Relaxed surfaces of Er2Cu11Ga6 (R-3m)

Miller indices refer to the conventional cell with roughly a = 8.7 Å, c = 12.6 Å. A slab's termination, or an adsorbate's site, needn't be the most stable one. Unless it was free, the lattice is the bulk crystal's, which may come from another functional.

A (10-11) slab with H added as an adsorbate (22 Cu, 4 Er, 12 Ga and 1 H atoms), relaxed in r2SCAN with the first 19 atoms held:
39
Lattice="6.4972 0 0 -0.7687 6.4516 0 0 0 27.0958" pbc="T T F"
Ga 1.464 1.36 6.339
Ga 4.551 4.837 6.339
Er 1.19 4.713 6.543
Cu 4.072 0.46 6.758
Cu 5.753 2.354 6.758
Ga 3.349 2.795 7.54
Cu -0.741 6.427 7.968
Cu 2.482 0.712 8.589
Cu 0.929 2.603 8.602
Cu 5.315 3.902 8.589
Cu 3.254 5.221 8.602
Cu 4.933 1.389 9.179
Ga 0.833 5.029 9.534
Cu 0.923 0.884 10.478
Cu 4.96 5.43 10.478
Ga -0.358 3.121 10.775
Er 2.996 3.108 10.764
Ga 2.587 6.438 10.775
Cu 5.344 1.024 11.79
Ga 0.834 2.036 12.806
Er 0.437 5.381 12.797
Ga 3.807 5.383 12.806
Cu 3.255 1.165 13.086
Cu 4.958 3.082 13.086
Ga 2.558 3.498 14.023
Cu 5.793 0.625 14.384
Cu 1.7 1.327 15.017
Cu 0.131 3.196 15.013
Cu 4.61 4.605 15.019
Cu 2.569 5.942 15.012
Cu 4.15 2.083 15.405
Ga 0.162 5.625 15.902
Cu 0.178 1.531 16.93
Cu 4.225 6.094 16.931
Er 2.326 3.705 17.041
Ga 2.612 0.583 17.263
Ga 5.461 3.789 17.263
Cu 4.465 1.806 17.965
H 5.741 0.681 18.102

A (10-11) slab with H added as an adsorbate (22 Cu, 4 Er, 12 Ga and 1 H atoms), relaxed in r2SCAN with the first 19 atoms held:
39
Lattice="6.4972 0 0 -0.7687 6.4516 0 0 0 27.0958" pbc="T T F"
Cu 4.413 1.851 6.604
Ga 2.567 0.588 7.275
Ga 5.448 3.833 7.275
Er 2.279 3.746 7.524
Cu 0.103 1.601 7.745
Cu 4.151 6.16 7.745
Ga 0.076 5.701 8.621
Cu 4.163 2.073 9.1
Cu 1.71 1.346 9.575
Cu 0.16 3.278 9.605
Cu 4.594 4.595 9.575
Cu 2.492 5.905 9.605
Cu 5.75 0.664 10.228
Ga 2.587 3.472 10.522
Cu 3.268 1.163 11.493
Cu 4.96 3.069 11.493
Ga 0.835 2.061 11.79
Er 0.426 5.391 11.779
Ga 3.781 5.378 11.79
Cu 5.343 1.023 12.812
Ga 3.342 0.016 13.807
Er 2.978 3.12 13.825
Ga 6.103 3.127 13.807
Cu 0.919 0.896 14.115
Cu 4.942 5.428 14.116
Ga 0.86 4.999 15.029
Cu 4.889 1.421 15.409
Cu 2.477 0.739 16.012
Cu 0.817 2.564 16.044
Cu 5.279 3.895 16.012
Cu 3.269 5.326 16.045
Cu -0.721 6.399 16.43
Ga 3.26 2.865 16.975
Cu 3.966 0.581 17.97
Cu 5.61 2.428 17.967
Er 1.14 4.736 18.017
Ga 1.312 1.315 18.209
Ga 4.564 4.982 18.209
H 4.873 1.43 19.035

A (10-11) slab with H added as an adsorbate (22 Cu, 4 Er, 12 Ga and 1 H atoms), relaxed in r2SCAN with the first 19 atoms held:
39
Lattice="6.4972 0 0 -0.7687 6.4516 0 0 0 27.0958" pbc="T T F"
Ga 1.464 1.36 6.339
Ga 4.551 4.837 6.339
Er 1.19 4.713 6.543
Cu 4.072 0.46 6.758
Cu 5.753 2.354 6.758
Ga 3.349 2.795 7.54
Cu -0.741 6.427 7.968
Cu 2.482 0.712 8.589
Cu 0.929 2.603 8.602
Cu 5.315 3.902 8.589
Cu 3.254 5.221 8.602
Cu 4.933 1.389 9.179
Ga 0.833 5.029 9.534
Cu 0.923 0.884 10.478
Cu 4.96 5.43 10.478
Ga -0.358 3.121 10.775
Er 2.996 3.108 10.764
Ga 2.587 6.438 10.775
Cu 5.344 1.024 11.79
Ga 0.842 2.03 12.806
Er 0.429 5.388 12.794
Ga 3.812 5.375 12.806
Cu 3.265 1.162 13.104
Cu 4.961 3.072 13.104
Ga 2.583 3.475 14.015
Cu 5.784 0.634 14.361
Cu 0.18 3.272 14.949
Cu 2.501 5.885 14.949
Cu 1.724 1.364 15.059
Cu 4.578 4.578 15.059
Cu 4.171 2.065 15.489
Ga 0.078 5.699 15.932
Cu 0.066 1.581 16.857
Cu 4.167 6.2 16.857
Er 2.317 3.712 17.102
Ga 2.63 0.483 17.246
Ga 5.56 3.783 17.246
Cu 4.327 1.927 18.052
H 3.31 2.83 18.847

A (10-11) slab (22 Cu, 4 Er and 12 Ga atoms), relaxed in r2SCAN with the first 19 atoms held:
38
Lattice="6.4972 0 0 -0.7687 6.4516 0 0 0 27.0958" pbc="T T F"
Ga 1.464 1.36 6.339
Ga 4.551 4.837 6.339
Er 1.19 4.713 6.543
Cu 4.072 0.46 6.758
Cu 5.753 2.354 6.758
Ga 3.349 2.795 7.54
Cu -0.741 6.427 7.968
Cu 2.482 0.712 8.589
Cu 0.929 2.603 8.602
Cu 5.315 3.902 8.589
Cu 3.254 5.221 8.602
Cu 4.933 1.389 9.179
Ga 0.833 5.029 9.534
Cu 0.923 0.884 10.478
Cu 4.96 5.43 10.478
Ga -0.358 3.121 10.775
Er 2.996 3.108 10.764
Ga 2.587 6.438 10.775
Cu 5.344 1.024 11.79
Ga 0.831 2.034 12.817
Er 0.43 5.388 12.793
Ga 3.807 5.386 12.817
Cu 3.26 1.162 13.077
Cu 4.96 3.077 13.077
Ga 2.574 3.484 14.029
Cu 5.803 0.617 14.401
Cu 1.74 1.343 15.023
Cu 0.167 3.254 14.983
Cu 4.602 4.566 15.023
Cu 2.517 5.901 14.983
Cu 4.178 2.06 15.467
Ga 0.107 5.675 15.963
Cu 0.127 1.579 16.85
Cu 4.177 6.14 16.85
Er 2.303 3.725 17.04
Ga 2.594 0.572 17.306
Ga 5.467 3.809 17.306
Cu 4.445 1.823 17.984

A (10-11) slab with S added as an adsorbate (22 Cu, 4 Er, 12 Ga and 1 S atoms), relaxed in r2SCAN with the first 19 atoms held:
39
Lattice="6.4972 0 0 -0.7687 6.4516 0 0 0 27.0958" pbc="T T F"
Cu 4.413 1.851 6.604
Ga 2.567 0.588 7.275
Ga 5.448 3.833 7.275
Er 2.279 3.746 7.524
Cu 0.103 1.601 7.745
Cu 4.151 6.16 7.745
Ga 0.076 5.701 8.621
Cu 4.163 2.073 9.1
Cu 1.71 1.346 9.575
Cu 0.16 3.278 9.605
Cu 4.594 4.595 9.575
Cu 2.492 5.905 9.605
Cu 5.75 0.664 10.228
Ga 2.587 3.472 10.522
Cu 3.268 1.163 11.493
Cu 4.96 3.069 11.493
Ga 0.835 2.061 11.79
Er 0.426 5.391 11.779
Ga 3.781 5.378 11.79
Cu 5.339 1.036 12.816
Er 2.99 3.094 13.805
Ga 6.114 3.133 13.838
Ga 2.602 6.432 13.788
Cu 0.905 0.883 14.101
Cu 4.964 5.431 14.133
Ga 0.825 5.024 15.115
Cu 4.968 1.419 15.453
Cu 2.51 0.713 15.908
Cu 0.921 2.587 15.989
Cu 3.257 5.199 15.982
Cu 5.326 3.917 16.092
Cu -0.745 6.42 16.687
Ga 3.328 2.801 16.972
Cu 4.016 0.505 17.814
Cu 5.823 2.222 17.914
Er 1.16 4.656 18.141
Ga 1.595 1.268 18.185
Ga 4.394 4.946 18.32
S 5.772 3.727 19.672

A (10-11) slab with S added as an adsorbate (22 Cu, 4 Er, 12 Ga and 1 S atoms), relaxed in r2SCAN with the first 19 atoms held:
39
Lattice="6.4972 0 0 -0.7687 6.4516 0 0 0 27.0958" pbc="T T F"
Cu 4.413 1.851 6.604
Ga 2.567 0.588 7.275
Ga 5.448 3.833 7.275
Er 2.279 3.746 7.524
Cu 0.103 1.601 7.745
Cu 4.151 6.16 7.745
Ga 0.076 5.701 8.621
Cu 4.163 2.073 9.1
Cu 1.71 1.346 9.575
Cu 0.16 3.278 9.605
Cu 4.594 4.595 9.575
Cu 2.492 5.905 9.605
Cu 5.75 0.664 10.228
Ga 2.587 3.472 10.522
Cu 3.268 1.163 11.493
Cu 4.96 3.069 11.493
Ga 0.835 2.061 11.79
Er 0.426 5.391 11.779
Ga 3.781 5.378 11.79
Cu 5.329 1.032 12.82
Ga 3.349 0.016 13.821
Ga -0.371 3.119 13.822
Er 2.999 3.116 13.81
Cu 0.918 0.887 14.098
Cu 4.965 5.442 14.12
Ga 0.83 5.04 15.083
Cu 4.95 1.4 15.458
Cu 3.228 5.24 15.942
Cu 2.46 0.744 16.005
Cu 0.885 2.565 16.012
Cu 5.329 3.931 16.015
Cu 0.043 0.012 16.691
Ga 3.348 2.821 16.957
Cu 4.068 0.489 17.815
Cu 5.662 2.411 17.935
Er 1.209 4.618 18.136
Ga 4.489 4.877 18.191
Ga 1.592 1.16 18.367
S 0.551 2.651 19.729

A (10-11) slab (22 Cu, 4 Er and 12 Ga atoms), relaxed in r2SCAN with the first 19 atoms held:
38
Lattice="6.4972 0 0 -0.7687 6.4516 0 0 0 27.0958" pbc="T T F"
Cu 4.413 1.851 6.604
Ga 2.567 0.588 7.275
Ga 5.448 3.833 7.275
Er 2.279 3.746 7.524
Cu 0.103 1.601 7.745
Cu 4.151 6.16 7.745
Ga 0.076 5.701 8.621
Cu 4.163 2.073 9.1
Cu 1.71 1.346 9.575
Cu 0.16 3.278 9.605
Cu 4.594 4.595 9.575
Cu 2.492 5.905 9.605
Cu 5.75 0.664 10.228
Ga 2.587 3.472 10.522
Cu 3.268 1.163 11.493
Cu 4.96 3.069 11.493
Ga 0.835 2.061 11.79
Er 0.426 5.391 11.779
Ga 3.781 5.378 11.79
Cu 5.339 1.027 12.805
Ga 3.356 0.001 13.814
Er 2.999 3.102 13.826
Ga 6.119 3.116 13.823
Cu 0.915 0.889 14.109
Cu 4.955 5.432 14.113
Ga 0.832 5.032 15.044
Cu 4.929 1.391 15.426
Cu 2.478 0.716 15.994
Cu 0.935 2.61 15.985
Cu 5.32 3.914 16.02
Cu 3.246 5.223 15.988
Cu -0.737 6.433 16.633
Ga 3.354 2.803 17.057
Cu 4.044 0.466 17.848
Cu 5.763 2.326 17.821
Er 1.177 4.71 18.045
Ga 1.485 1.375 18.258
Ga 4.536 4.861 18.254
